Relaxed structures from a DFT study of interstitial H in amorphous In-Ga-Zn oxide (In:Ga:Zn = 3:2:1)

They can include metastable forms and reference structures, such as a clean host or a free molecule. Learned potentials proposed many of the starting structures, and made any amorphous part.

A periodic cell (Ga24HIn36O102Zn12, charge +1), relaxed in HSE06:
175
Lattice="13.0706 0 0 0 13.0706 0 0 0 13.0706" pbc="T T T"
Ga 10.964 2.16 0.095
O 10.389 12.028 0.226
O 7.056 12.245 0.229
O 12.104 9.22 0.273
Ga 5.478 11.281 0.4
Zn 8.074 2.504 0.595
In 12.294 11.32 0.683
O 8.767 9.265 0.754
O 6.202 1.783 0.859
O 0.654 3.062 0.897
O 10.309 3.718 0.877
O 3.196 1.353 0.977
O 4.456 4.063 1.069
Ga 7.849 5.857 1.062
Zn 4.552 6.004 1.14
Zn 0.625 8.287 1.119
O 3.861 11.797 1.13
In 10.49 8.072 1.281
O 5.904 9.77 1.383
O 7.633 4.129 1.545
O 6.451 6.905 1.477
O 0.941 12.203 1.543
O 11.489 1.207 1.555
Ga 0.041 5.365 1.611
In 2.576 3.423 1.708
O 9.615 6.109 1.7
Ga 7.128 0.102 1.865
In 3.794 9.506 2.065
O 8.501 1.306 2.167
O 1.774 5.376 2.214
O 12.362 7.103 2.206
In 10.078 12.83 2.173
Ga 4.068 0.396 2.349
O 1.687 9.34 2.315
In 5.949 3.388 2.433
O 4.067 7.401 2.51
In 7.77 9.811 2.49
Ga 10.279 4.54 2.607
O 8.3 11.769 2.609
In 12.81 2.292 2.701
O 11.484 11.247 2.696
O 12.159 4.351 2.861
O 5.701 12.722 2.963
O 4.583 2.038 3.25
O 9.855 8.654 3.273
Ga 1.217 12.389 3.335
O 5.035 4.987 3.531
Zn 2.564 6.627 3.474
O 1.596 2.912 3.586
In 5.936 6.935 3.649
O 2.865 0.051 3.728
O 13.026 0.589 3.93
O 7.224 8.558 3.944
Ga 10.991 9.972 3.912
Zn 8.749 2.109 3.967
O 4.262 10.105 3.995
O 9.9 3.61 4.12
Ga 12.124 7.087 4.095
Ga 1.123 9.472 4.077
O 7.754 5.965 4.212
O 9.858 0.42 4.31
O 12.433 8.899 4.371
H 9.203 12.783 4.392
O 6.961 2.797 4.502
Ga 8.955 7.332 4.51
Zn 0.878 4.39 4.672
O 10.579 6.291 4.653
O 1.039 11.167 4.671
Zn 2.304 1.579 4.838
In 5.421 11.6 4.802
Ga 5.449 1.794 4.856
O 2.16 8.159 4.858
O 0.349 6.214 4.977
Ga 4.308 4.544 5.118
O 2.724 5.44 5.236
O 10.498 11.034 5.291
In 11.801 12.679 5.265
O 7.334 10.962 5.461
O 3.918 2.725 5.62
Zn 7.442 4.596 5.59
Zn 3.851 8.906 5.625
O 5.36 7.535 5.691
O 5.709 0.336 5.887
O 12.704 3.547 5.938
In 10.792 4.514 5.941
O 8.74 8.218 6.103
In 6.784 9.014 6.092
Ga 1.74 6.81 6.192
O 5.607 4.799 6.377
O 1.44 1.082 6.512
O 11.391 1.202 6.561
O 4.918 10.331 6.556
In 8.936 11.342 6.598
O 8.914 4.569 6.831
Ga 13.016 2.062 6.988
O 12.599 11.739 6.953
O 3.211 7.686 7.265
O 8.797 0.199 7.396
In 1.488 12.134 7.363
In 4.811 6.349 7.524
O 11.306 8.143 7.646
In 6.795 0.628 7.719
In 3.917 2.931 7.657
O 0.887 6.686 7.785
In 12.136 9.97 7.88
Ga 10.397 1.034 8.051
O 5.853 2.398 8.081
O 11.286 4.926 8.117
In 9.286 8.36 8.084
O 9.901 10.43 8.119
O 7.254 9.1 8.197
Ga 4.752 11.066 8.21
O 3.393 12.298 8.188
O 1.185 9.909 8.342
O 3.624 4.818 8.366
Zn 12.159 6.622 8.412
O 12.724 1.977 8.808
O 6.138 12.113 8.815
In 9.23 4.853 8.907
In 2 7.967 8.965
O 9.854 2.465 9.065
O 2.886 2.344 9.268
O 5.612 6.895 9.337
O 1.049 12.608 9.365
O 4.661 9.698 9.499
O 9.032 6.983 9.596
Ga 6.196 8.623 9.591
O 10.803 13.064 9.638
In 11.877 3.571 9.728
O 7.382 4.502 9.728
Ga 6.39 2.992 9.751
Zn 9.997 11.186 9.892
In 2.952 0.427 10.009
O 12.005 10.325 10.016
O 7.232 1.39 10.075
In 2.954 4.278 10.267
O 12.679 7.382 10.26
In 1.015 10.734 10.376
In 12.719 0.468 10.54
O 2.503 6.393 10.534
In 9.213 1.1 10.593
O 0.654 4.132 10.7
O 10.389 4.56 10.692
O 2.334 9.022 10.77
O 8.466 12.138 10.875
In 6.361 12.666 10.866
O 5.201 3.766 10.972
In 6.215 5.738 11.003
O 9.529 9.525 11.068
Ga 3.899 10.146 11.211
O 4.652 0.774 11.261
Ga 8.703 7.722 11.297
O 6.909 8.297 11.302
In 11.528 8.758 11.286
O 2.812 11.645 11.273
In 0.577 6.08 11.502
O 1.516 1.118 11.586
O 12.101 2.172 11.706
O 5.532 10.929 11.682
Ga 3.083 7.543 11.98
O 0.16 11.896 11.988
Ga 0.958 2.823 12.124
O 2.723 3.53 12.213
O 8.021 5.99 12.262
O 4.736 6.598 12.322
O 10.288 7.353 12.322
O 9.323 1.76 12.463
In 10.329 5.272 12.546
In 4.563 2.407 12.599
In 8.782 10.958 12.592
O 3.932 9.06 12.816
O 12.388 5.457 13.015
O 1.593 7.176 12.99
In 2.163 12.737 13.019
Zn 5.9 8.253 13.055

A periodic cell (Ga24HIn36O102Zn12, charge +1), relaxed in r2SCAN:
175
Lattice="13.0706 0 0 0 13.0706 0 0 0 13.0706" pbc="T T T"
Ga 10.966 2.019 0.139
O 7.005 12.273 0.118
O 12.087 9.228 0.233
Ga 5.456 11.263 0.336
O 10.379 12.064 0.322
Zn 8.187 2.506 0.699
O 8.776 9.191 0.69
In 12.273 11.324 0.727
O 6.284 1.781 0.873
O 0.603 3.097 0.893
O 10.301 3.618 0.869
O 3.232 1.328 1.003
O 4.556 4.047 1.072
Ga 7.855 5.851 1.12
Zn 0.591 8.267 1.085
O 3.82 11.717 1.103
Zn 4.542 5.992 1.172
In 10.505 8.035 1.233
O 5.875 9.72 1.268
Ga 0.05 5.249 1.525
O 6.464 6.916 1.52
In 2.607 3.431 1.607
O 0.934 12.2 1.608
O 11.491 1.136 1.657
O 7.746 4.125 1.677
O 9.662 6.058 1.679
Ga 7.146 0.087 1.795
In 3.706 9.461 1.867
O 1.806 5.364 2.089
O 12.346 7.056 2.103
O 8.518 1.256 2.274
O 1.647 9.314 2.314
Ga 4.105 0.385 2.368
In 7.753 9.684 2.425
O 8.249 11.654 2.404
In 10.039 12.747 2.38
In 6.019 3.352 2.472
O 4.011 7.385 2.503
Ga 10.249 4.416 2.588
In 12.84 2.284 2.723
O 11.501 11.182 2.763
O 12.146 4.341 2.851
O 5.716 12.629 2.871
O 4.684 1.977 3.289
O 9.774 8.611 3.317
Zn 2.489 6.603 3.449
Ga 1.271 12.358 3.393
O 1.679 2.906 3.527
O 5.096 4.965 3.558
In 5.913 6.922 3.708
H 5.24 9.527 3.781
O 4.399 10.08 3.835
O 2.948 13.056 3.781
O 6.679 8.855 3.906
O 0.107 0.636 4.027
Ga 12.22 6.984 3.974
Ga 11.023 9.881 3.958
O 9.923 3.512 4.145
Ga 1.147 9.443 4.106
Zn 8.847 1.893 4.165
O 7.822 6.067 4.172
O 12.479 8.794 4.313
O 9.811 0.161 4.521
O 7.062 2.791 4.553
O 0.638 6.248 4.648
Ga 9.168 7.213 4.619
Zn 1.054 4.361 4.67
O 10.746 6.226 4.736
O 1.105 11.135 4.741
Zn 2.379 1.591 4.792
In 5.5 11.68 4.782
Ga 5.523 1.845 4.934
O 2.266 8.242 4.933
Ga 4.407 4.542 5.184
In 11.785 12.782 5.244
O 2.822 5.431 5.278
Zn 7.527 4.594 5.523
O 10.819 10.824 5.485
O 7.358 10.996 5.461
O 3.963 2.741 5.605
O 5.345 7.536 5.783
O 5.758 0.354 5.916
Zn 3.836 8.865 5.89
O 12.884 3.636 5.962
In 10.869 4.372 5.961
O 8.717 8.2 6.065
In 6.803 9.053 6.095
Ga 1.805 6.809 6.158
In 9.07 11.752 6.19
O 5.756 4.836 6.367
O 11.422 1.445 6.5
O 4.869 10.405 6.485
O 1.695 1.299 6.634
O 8.965 4.587 6.781
Ga 0.052 2.122 7.011
O 12.616 12.069 7.017
O 8.829 0.411 7.364
O 3.187 7.617 7.363
In 1.551 12.113 7.376
In 3.576 2.675 7.631
In 4.797 6.241 7.576
O 0.759 6.727 7.621
O 11.242 8.292 7.671
In 11.988 10.195 7.702
In 6.813 0.676 7.783
O 9.768 10.661 7.948
Ga 10.466 1.16 8.027
O 5.615 2.332 8.078
O 11.311 4.946 8.091
In 9.23 8.558 8.075
O 7.168 9.088 8.199
O 1.102 9.987 8.218
Ga 4.8 11.091 8.194
O 3.448 12.346 8.2
O 3.571 4.665 8.289
Zn 12.048 6.705 8.31
O 12.72 1.99 8.807
O 6.189 12.094 8.825
In 9.215 4.915 8.868
In 1.808 7.973 8.932
O 9.881 2.573 9.07
O 2.777 2.313 9.428
O 5.509 6.854 9.402
O 4.616 9.682 9.429
O 1.069 12.624 9.377
O 9.004 7.046 9.532
O 10.793 0.07 9.594
Ga 6.281 3.028 9.648
Ga 6.128 8.576 9.588
In 11.863 3.601 9.732
O 7.334 4.513 9.653
Zn 9.898 11.27 9.768
O 11.925 10.413 9.922
O 7.208 1.439 9.99
In 2.961 0.386 10.088
O 12.739 7.464 10.151
In 2.983 4.276 10.282
In 0.946 10.732 10.338
In 12.703 0.465 10.538
O 2.471 6.373 10.488
In 9.199 1.183 10.559
O 0.656 4.119 10.7
O 10.392 4.669 10.654
O 2.265 9.032 10.7
O 8.496 12.191 10.869
In 6.394 12.666 10.883
O 5.168 3.777 10.965
In 6.24 5.726 11.036
O 9.48 9.563 11.004
Ga 3.853 10.128 11.139
In 11.504 8.816 11.198
O 4.676 0.747 11.316
Ga 8.716 7.75 11.256
O 6.887 8.213 11.285
O 2.778 11.624 11.28
In 0.51 6.091 11.447
O 5.5 10.887 11.614
O 1.488 1.099 11.653
O 12.069 2.156 11.723
Ga 3.055 7.495 11.928
O 0.136 11.87 12.009
Ga 0.935 2.822 12.121
O 10.308 7.35 12.24
O 2.717 3.525 12.284
O 8.03 5.932 12.307
O 4.714 6.571 12.35
O 9.308 1.671 12.495
In 4.623 2.401 12.613
In 10.271 5.235 12.559
In 8.811 10.998 12.609
O 3.863 9.027 12.74
O 1.546 7.183 12.932
O 12.345 5.414 12.957
Zn 5.893 8.21 13.023
In 2.141 12.702 13.051

A periodic cell (Ga24HIn36O102Zn12, charge +1), relaxed in HSE06:
175
Lattice="13.0706 0 0 0 13.0706 0 0 0 13.0706" pbc="T T T"
Ga 10.954 2.037 0.137
O 12.077 9.227 0.232
O 7.013 12.252 0.154
Ga 5.454 11.263 0.342
O 10.358 12.066 0.33
Zn 8.147 2.476 0.686
O 8.786 9.215 0.705
In 12.253 11.329 0.699
O 6.25 1.771 0.878
O 0.624 3.071 0.891
O 10.297 3.641 0.854
O 3.227 1.329 1
O 4.517 4.041 1.084
Ga 7.854 5.84 1.092
Zn 0.585 8.271 1.072
O 3.829 11.726 1.107
Zn 4.554 5.989 1.164
In 10.493 8.034 1.235
O 5.873 9.718 1.266
Ga 0.044 5.267 1.535
O 6.468 6.903 1.512
In 2.592 3.421 1.629
O 7.699 4.117 1.626
O 0.926 12.181 1.569
O 11.461 1.159 1.655
O 9.648 6.056 1.675
Ga 7.142 0.064 1.826
In 3.723 9.448 1.873
O 1.795 5.355 2.097
O 12.337 7.054 2.106
O 8.505 1.246 2.267
O 1.676 9.28 2.304
Ga 4.099 0.396 2.371
In 7.749 9.696 2.417
In 10.036 12.748 2.387
In 5.998 3.354 2.462
O 4.027 7.381 2.509
O 8.244 11.656 2.466
Ga 10.256 4.42 2.575
In 12.836 2.275 2.705
O 11.485 11.171 2.721
O 12.146 4.326 2.835
O 5.705 12.657 2.91
O 4.665 1.996 3.296
O 9.788 8.601 3.307
Zn 2.498 6.596 3.45
Ga 1.251 12.36 3.355
O 1.651 2.902 3.541
O 5.11 4.971 3.563
In 5.929 6.927 3.698
O 2.913 0.007 3.751
H 5.266 9.536 3.778
O 4.432 10.087 3.828
O 6.702 8.854 3.899
Ga 11.027 9.885 3.931
O 0.062 0.612 3.978
Ga 12.217 6.996 3.979
Zn 8.852 1.909 4.147
O 9.908 3.544 4.138
Ga 1.154 9.436 4.084
O 7.816 6.078 4.194
O 12.482 8.802 4.289
O 9.824 0.179 4.514
O 7.049 2.792 4.548
Ga 9.168 7.22 4.61
Zn 1.008 4.358 4.679
O 10.747 6.239 4.743
O 0.623 6.251 4.664
O 1.103 11.128 4.68
Zn 2.355 1.58 4.807
In 5.512 11.682 4.802
Ga 5.517 1.845 4.925
O 2.263 8.242 4.932
Ga 4.392 4.547 5.17
In 11.79 12.767 5.244
O 2.809 5.428 5.276
O 10.792 10.84 5.436
Zn 7.511 4.595 5.538
O 7.348 11.004 5.505
O 3.958 2.741 5.626
O 5.364 7.549 5.78
O 5.752 0.366 5.921
Zn 3.844 8.865 5.881
O 12.831 3.619 5.967
In 10.846 4.402 5.963
O 8.719 8.204 6.056
In 6.814 9.054 6.092
Ga 1.806 6.815 6.157
In 9.081 11.742 6.184
O 5.721 4.841 6.372
O 11.423 1.376 6.534
O 4.857 10.418 6.487
O 1.607 1.223 6.594
O 8.96 4.594 6.798
Ga 0.025 2.107 7.016
O 12.632 11.982 6.978
O 8.823 0.379 7.373
O 3.198 7.616 7.36
In 1.533 12.161 7.393
In 4.816 6.271 7.577
O 0.781 6.744 7.634
In 3.721 2.762 7.659
O 11.252 8.285 7.664
In 12.016 10.165 7.745
In 6.822 0.662 7.778
O 9.79 10.648 7.94
Ga 10.449 1.136 8.045
O 5.717 2.364 8.086
O 11.304 4.952 8.1
In 9.244 8.554 8.051
O 7.186 9.085 8.188
Ga 4.782 11.096 8.195
O 3.423 12.334 8.22
O 3.614 4.707 8.336
Zn 12.068 6.707 8.327
O 1.113 9.977 8.26
O 12.72 1.998 8.818
O 6.16 12.116 8.826
In 9.224 4.932 8.877
In 1.833 7.981 8.931
O 9.881 2.546 9.087
O 2.818 2.317 9.374
O 5.554 6.865 9.39
O 4.636 9.694 9.441
O 1.054 12.632 9.387
O 9.026 7.062 9.522
O 10.791 0.053 9.613
Ga 6.151 8.592 9.585
Ga 6.34 3.022 9.691
In 11.857 3.597 9.729
O 7.366 4.518 9.682
Zn 9.893 11.249 9.767
O 11.941 10.382 9.937
O 7.221 1.421 10.021
In 2.951 0.401 10.082
O 12.724 7.445 10.181
In 2.973 4.27 10.287
In 0.952 10.738 10.339
O 2.47 6.37 10.493
In 12.697 0.464 10.55
In 9.204 1.156 10.571
O 0.649 4.115 10.706
O 10.398 4.66 10.656
O 2.279 9.03 10.7
O 8.478 12.177 10.875
In 6.38 12.667 10.878
O 5.197 3.769 10.977
In 6.234 5.723 11.028
O 9.498 9.563 11.024
Ga 3.853 10.136 11.145
Ga 8.717 7.749 11.246
In 11.505 8.803 11.211
O 4.668 0.758 11.3
O 6.904 8.252 11.28
O 2.768 11.627 11.282
In 0.523 6.084 11.452
O 1.496 1.094 11.645
O 5.487 10.914 11.622
O 12.076 2.143 11.734
Ga 3.054 7.503 11.924
O 0.115 11.874 11.989
Ga 0.939 2.813 12.119
O 2.724 3.509 12.255
O 8.021 5.954 12.286
O 4.72 6.578 12.337
O 10.298 7.349 12.252
O 9.307 1.698 12.48
In 10.29 5.245 12.549
In 4.608 2.396 12.614
In 8.813 10.996 12.605
O 3.869 9.031 12.74
O 1.549 7.183 12.925
O 12.358 5.413 12.96
Zn 5.899 8.208 13.013
In 2.148 12.705 13.047

A periodic cell (Ga24HIn36O102Zn12, charge +1), relaxed in r2SCAN:
175
Lattice="13.0706 0 0 0 13.0706 0 0 0 13.0706" pbc="T T T"
Ga 10.982 2.07 0.135
O 7.012 12.266 0.134
O 12.103 9.241 0.256
Ga 5.439 11.293 0.394
O 10.243 11.662 0.387
Zn 8.202 2.5 0.692
O 8.774 9.267 0.723
In 12.376 11.328 0.755
O 6.29 1.771 0.874
O 0.6 3.069 0.904
O 10.28 3.618 0.9
O 3.228 1.365 1.015
H 10.042 10.931 1.001
O 4.533 4.043 1.081
Ga 7.839 5.86 1.073
Zn 4.55 5.984 1.15
Zn 0.616 8.269 1.115
O 3.816 11.774 1.128
In 10.506 8.043 1.25
O 5.894 9.761 1.346
O 6.446 6.916 1.475
O 11.506 1.044 1.572
O 7.685 4.131 1.581
Ga 0.036 5.299 1.576
O 9.644 6.061 1.644
O 0.973 12.259 1.615
In 2.587 3.437 1.65
Ga 7.152 0.114 1.805
In 3.775 9.485 2.04
O 12.366 7.064 2.149
O 1.778 5.365 2.181
O 8.516 1.3 2.306
O 1.654 9.379 2.289
Ga 4.1 0.388 2.375
In 6.016 3.361 2.486
O 4.049 7.374 2.497
In 7.745 9.776 2.486
O 8.29 11.724 2.459
In 10.043 12.851 2.506
Ga 10.24 4.478 2.646
In 12.81 2.263 2.707
O 11.481 11.228 2.713
O 12.139 4.322 2.852
O 5.717 12.625 2.86
O 4.672 1.983 3.283
O 9.88 8.639 3.259
Ga 1.275 12.373 3.414
O 1.631 2.9 3.55
O 5.035 4.954 3.546
Zn 2.559 6.586 3.477
In 5.929 6.901 3.671
O 2.93 0.027 3.793
O 7.261 8.494 3.936
Ga 11.063 9.909 3.932
O 0.041 0.616 4.006
Ga 12.144 7.019 4.035
O 4.243 10.076 3.978
O 9.948 3.485 4.149
O 7.791 5.897 4.123
Ga 1.169 9.451 4.083
Zn 8.801 1.935 4.228
O 12.497 8.822 4.326
Ga 8.955 7.291 4.501
O 9.793 0.214 4.593
O 7.018 2.777 4.572
O 10.59 6.228 4.592
Zn 0.962 4.367 4.661
O 1.07 11.137 4.741
Zn 2.345 1.608 4.822
O 2.208 8.138 4.84
In 5.422 11.587 4.752
Ga 5.489 1.8 4.927
O 0.411 6.191 4.895
Ga 4.36 4.541 5.175
O 2.759 5.426 5.254
O 7.361 10.918 5.313
In 11.785 12.776 5.301
O 10.787 10.854 5.438
O 3.941 2.729 5.61
Zn 7.492 4.589 5.563
Zn 3.872 8.897 5.637
O 5.36 7.54 5.693
O 5.739 0.293 5.885
In 10.84 4.46 5.941
O 12.814 3.607 5.978
O 8.692 8.059 6.141
In 6.816 9.025 6.094
Ga 1.748 6.804 6.179
In 9.017 11.723 6.156
O 5.698 4.839 6.375
O 4.933 10.347 6.543
O 1.641 1.273 6.641
O 11.412 1.386 6.569
O 8.943 4.495 6.801
Ga 0.017 2.124 7.046
O 12.621 12.013 7.038
O 3.199 7.681 7.274
O 8.759 0.372 7.361
In 1.551 12.114 7.384
In 4.78 6.3 7.544
In 3.58 2.738 7.637
O 0.819 6.738 7.733
O 11.251 8.279 7.693
In 12.001 10.164 7.732
In 6.746 0.646 7.761
O 9.765 10.654 7.912
Ga 10.362 1.149 8.021
O 5.603 2.326 8.078
O 11.283 4.99 8.113
In 9.23 8.537 8.093
O 7.176 9.118 8.217
Ga 4.779 11.061 8.211
O 3.44 12.337 8.21
O 3.565 4.718 8.302
O 1.117 9.993 8.269
Zn 12.091 6.72 8.37
O 12.762 2.044 8.856
In 9.191 4.897 8.867
In 1.926 8.026 8.932
O 6.141 12.102 8.86
O 9.845 2.573 9.071
O 2.78 2.339 9.422
O 5.517 6.886 9.384
O 1.055 12.632 9.385
O 8.978 7.001 9.524
O 4.595 9.684 9.485
O 10.762 0.092 9.601
Ga 6.26 3.029 9.648
O 7.304 4.513 9.644
Ga 6.135 8.606 9.604
In 11.852 3.643 9.735
Zn 9.905 11.296 9.717
O 11.9 10.431 9.941
O 7.182 1.455 10.033
In 2.94 0.404 10.075
O 12.684 7.472 10.215
In 2.958 4.309 10.286
In 0.926 10.751 10.367
In 12.696 0.52 10.509
O 2.484 6.418 10.503
In 9.176 1.21 10.58
O 0.647 4.162 10.708
O 10.329 4.605 10.699
O 2.251 9.055 10.756
O 8.455 12.187 10.812
O 9.434 9.507 10.914
In 6.338 12.713 10.892
O 5.143 3.778 10.962
In 6.196 5.72 11.011
Ga 8.684 7.667 11.244
In 11.47 8.838 11.223
Ga 3.849 10.146 11.198
O 4.622 0.765 11.346
O 6.894 8.308 11.313
O 2.76 11.642 11.306
In 0.527 6.128 11.471
O 1.48 1.129 11.643
O 12.065 2.199 11.717
O 5.507 10.913 11.664
Ga 3.062 7.526 11.964
O 0.071 11.928 12.009
Ga 0.932 2.853 12.126
O 2.7 3.564 12.29
O 8.007 5.969 12.255
O 4.712 6.575 12.334
O 10.286 7.366 12.267
In 8.529 10.827 12.387
O 9.339 1.548 12.552
In 4.604 2.432 12.63
In 10.304 5.248 12.585
O 3.899 9.042 12.79
O 12.365 5.422 12.986
O 1.574 7.165 12.983
Zn 5.868 8.234 13.046
In 2.175 12.769 13.054

A periodic cell (Ga24HIn36O102Zn12, charge +1), relaxed in HSE06:
175
Lattice="13.0706 0 0 0 13.0706 0 0 0 13.0706" pbc="T T T"
Ga 10.966 2.068 0.129
O 12.094 9.235 0.249
O 7.011 12.241 0.16
Ga 5.43 11.286 0.393
O 10.225 11.668 0.361
Zn 8.166 2.472 0.682
O 8.774 9.27 0.727
In 12.352 11.331 0.708
O 6.26 1.761 0.879
O 0.63 3.027 0.904
O 10.269 3.626 0.873
O 3.223 1.369 1.008
Ga 7.834 5.851 1.048
H 10.036 10.975 1.014
O 4.493 4.037 1.093
Zn 0.608 8.276 1.103
O 3.83 11.801 1.131
Zn 4.558 5.982 1.153
In 10.493 8.04 1.25
O 5.882 9.758 1.348
O 7.648 4.125 1.545
O 6.449 6.906 1.478
O 11.474 1.062 1.576
Ga 0.031 5.317 1.593
O 9.632 6.048 1.639
O 0.968 12.223 1.56
In 2.575 3.419 1.683
Ga 7.152 0.087 1.823
In 3.792 9.464 2.062
O 1.773 5.353 2.178
O 12.351 7.061 2.151
O 8.505 1.284 2.301
O 1.688 9.332 2.288
Ga 4.094 0.393 2.371
In 5.996 3.358 2.469
O 4.062 7.365 2.522
In 7.738 9.772 2.465
O 8.297 11.712 2.48
In 10.044 12.854 2.531
Ga 10.235 4.455 2.611
O 11.441 11.2 2.641
In 12.808 2.255 2.688
O 12.126 4.302 2.827
O 5.716 12.662 2.902
O 4.641 2.006 3.284
O 9.889 8.615 3.254
Ga 1.251 12.377 3.362
Zn 2.542 6.588 3.477
O 1.603 2.896 3.572
O 5.068 4.961 3.551
In 5.949 6.914 3.673
O 2.89 0.049 3.752
O 13.047 0.58 3.932
O 7.254 8.525 3.933
Ga 11.065 9.91 3.895
Ga 12.141 7.03 4.04
O 4.269 10.09 3.977
O 9.914 3.527 4.142
Ga 1.17 9.449 4.067
Zn 8.799 1.949 4.212
O 7.786 5.925 4.168
O 12.498 8.83 4.299
Ga 8.969 7.3 4.515
O 9.806 0.239 4.592
O 7 2.775 4.567
Zn 0.928 4.361 4.688
O 10.607 6.257 4.651
O 1.055 11.139 4.674
Zn 2.327 1.592 4.844
In 5.438 11.59 4.765
Ga 5.476 1.798 4.907
O 0.443 6.212 4.855
O 2.215 8.158 4.855
Ga 4.348 4.547 5.151
O 2.755 5.424 5.261
In 11.801 12.77 5.31
O 7.354 10.948 5.37
O 10.763 10.882 5.367
O 3.938 2.73 5.638
Zn 7.47 4.586 5.583
Zn 3.886 8.91 5.632
O 5.386 7.555 5.706
O 5.714 0.307 5.888
In 10.807 4.479 5.947
O 12.76 3.602 5.987
O 8.694 8.093 6.135
In 6.826 9.045 6.099
Ga 1.762 6.819 6.174
In 9.042 11.713 6.158
O 5.648 4.831 6.395
O 4.932 10.361 6.548
O 1.491 1.149 6.551
O 11.399 1.334 6.6
O 8.931 4.512 6.825
Ga 13.055 2.111 7.045
O 12.617 11.921 7.005
O 3.211 7.683 7.28
O 8.756 0.338 7.374
In 1.519 12.153 7.387
In 4.817 6.355 7.547
In 6.755 0.615 7.733
In 3.835 2.899 7.674
O 0.83 6.761 7.723
O 11.254 8.261 7.695
In 12.032 10.12 7.776
O 9.794 10.635 7.902
Ga 10.346 1.127 8.044
O 5.781 2.369 8.098
O 11.277 4.98 8.125
In 9.241 8.533 8.078
O 7.195 9.128 8.214
Ga 4.754 11.069 8.213
O 3.404 12.32 8.217
O 1.126 9.978 8.3
O 3.631 4.804 8.38
Zn 12.105 6.708 8.38
O 12.759 2.047 8.86
In 9.204 4.917 8.884
In 1.94 8.026 8.93
O 6.1 12.135 8.861
O 9.84 2.538 9.104
O 2.849 2.355 9.321
O 5.577 6.91 9.381
O 1.042 12.642 9.383
O 8.993 7.019 9.523
O 4.614 9.699 9.495
O 10.763 0.066 9.616
Ga 6.162 8.639 9.613
Ga 6.358 3.016 9.726
In 11.846 3.631 9.736
O 7.346 4.525 9.692
Zn 9.906 11.262 9.717
In 2.927 0.434 10.043
O 11.923 10.389 9.955
O 7.2 1.434 10.131
O 12.66 7.43 10.242
In 2.938 4.298 10.291
In 0.935 10.761 10.359
In 12.69 0.517 10.513
O 2.476 6.414 10.512
In 9.187 1.155 10.6
O 0.64 4.152 10.715
O 10.347 4.607 10.703
O 2.261 9.051 10.749
O 8.433 12.152 10.81
O 9.462 9.502 10.933
In 6.317 12.711 10.894
O 5.18 3.766 10.98
In 6.181 5.718 11.006
Ga 8.682 7.671 11.242
In 11.476 8.812 11.231
Ga 3.84 10.155 11.197
O 4.6 0.773 11.326
O 6.919 8.375 11.321
O 2.746 11.647 11.299
In 0.538 6.113 11.48
O 1.492 1.127 11.618
O 12.071 2.18 11.729
O 5.485 10.937 11.667
Ga 3.057 7.535 11.961
O 0.045 11.935 11.976
Ga 0.936 2.839 12.127
O 7.981 5.999 12.24
O 2.708 3.545 12.253
O 4.713 6.584 12.33
O 10.277 7.358 12.282
In 8.533 10.814 12.386
O 9.334 1.553 12.547
In 4.589 2.426 12.628
In 10.331 5.254 12.578
O 3.901 9.047 12.784
O 12.383 5.406 12.995
O 1.571 7.168 12.975
Zn 5.868 8.231 13.036
In 2.191 12.778 13.039
